Relaxed crystal structures

MgBe4S5 (I-4), relaxed in r2SCAN:
{"group": "I-4", "cell": {"a": 7.925, "c": 5.053}, "sites": [["Mg", "2a", 0, 0, 0], ["Be", "8g", 0.4013, 0.1941, 1.0031], ["S", "2c", 0, 0.5, 0.25], ["S", "8g", 0.2175, 0.1113, 0.2804]]}

MgB2S4 (I-4), relaxed in r2SCAN:
{"group": "I-4", "cell": {"a": 5.375, "c": 7.974}, "sites": [["Mg", "2a", 0, 0, 0], ["B", "2b", 0, 0, 0.5], ["B", "2c", 0, 0.5, 0.25], ["S", "8g", 0.2621, 0.3203, 0.1359]]}

MgBe4S5 (C2), relaxed in r2SCAN:
{"group": "C2", "cell": {"a": 11.115, "b": 5.017, "c": 11.379, "beta": 89.3}, "sites": [["Mg", "4c", 0.1493, 0, 0.0551], ["Be", "4c", 0.455, -0.0052, 0.1652], ["Be", "4c", 0.7553, 0.0046, 0.2678], ["Be", "4c", 0.0524, 0.0072, 0.3588], ["Be", "4c", 0.3519, 0.0075, 0.4516], ["S", "2a", 0, 0.6818, 0], ["S", "4c", 0.3134, 0.7384, 0.1259], ["S", "4c", 0.6035, 0.7728, 0.2227], ["S", "4c", 0.905, 0.7565, 0.3078], ["S", "4c", 0.202, 0.7616, 0.4073], ["S", "2b", 0, 0.2574, 0.5]]}

MgBe4S5 (P21), relaxed in r2SCAN:
{"group": "P2_1", "cell": {"a": 6.145, "b": 5.8, "c": 9.427, "beta": 109.14}, "sites": [["Mg", "2a", 0.2653, 0, 0.2], ["Be", "2a", 0.4675, 0.0054, 0.6029], ["Be", "2a", 0.6626, 0.0072, 0.002], ["Be", "2a", 0.8669, 0.0026, 0.4068], ["Be", "2a", 0.0757, 0.0068, 0.79], ["S", "2a", 0.2572, 0.4198, 0.1961], ["S", "2a", 0.441, 0.3683, 0.5755], ["S", "2a", 0.6648, 0.3697, 0.0245], ["S", "2a", 0.862, 0.3738, 0.4044], ["S", "2a", 0.1058, 0.3705, 0.7962]]}

MgBe4S5 (Cmc21), relaxed in r2SCAN:
{"group": "Cmc2_1", "cell": {"a": 17.962, "b": 6.128, "c": 5.765}, "sites": [["Mg", "4a", 0, 0.3231, 0], ["Be", "8b", 0.2052, 0.333, 0.008], ["Be", "8b", 0.3928, 0.3398, 0.0115], ["S", "4a", 0, 0.2897, 0.4198], ["S", "8b", 0.1997, 0.3391, 0.3804], ["S", "8b", 0.3854, 0.3436, 0.376]]}
